Relaxed point defects in Ni6SiGe2 (P-62m)

Each is one defect in a periodic cell, named by the atoms that it adds and removes. Nearby atoms may have rearranged, and its site needn't be the most stable one. Unless it was free, the lattice is the bulk crystal's, which may come from another functional.

One interstitial C atom (CGe4Ni12Si2), relaxed in r2SCAN with the lattice free:
19
Lattice="-3.0279 -5.2448 -0.0002 6.2876 -0.1335 -0.2803 -0.2892 0.1667 6.5292" pbc="T T T"
Ni 5.449 -1.53 -0.266
Ni 2.384 -4.038 -0.095
Ge 3.112 -1.836 0.065
Ni 0.793 -5.232 1.423
Ni 1.088 -2.168 1.449
Ni -1.548 -3.409 1.512
Si 0.074 -0.123 1.611
Ni 2.557 -3.858 2.682
C 4.333 -3.13 2.998
Ni 5.289 -1.474 2.998
Ge 2.759 -1.447 3.037
Ge 0.29 -3.518 3.239
Ni -1.697 -4.898 3.595
Si 2.779 -5.181 4.666
Ni 3.773 -2.984 4.764
Ni 3.529 -0.08 4.828
Ni 1.023 -1.868 4.854
Ge -0.224 -3.407 6.211
Ni 1.261 0.107 6.372
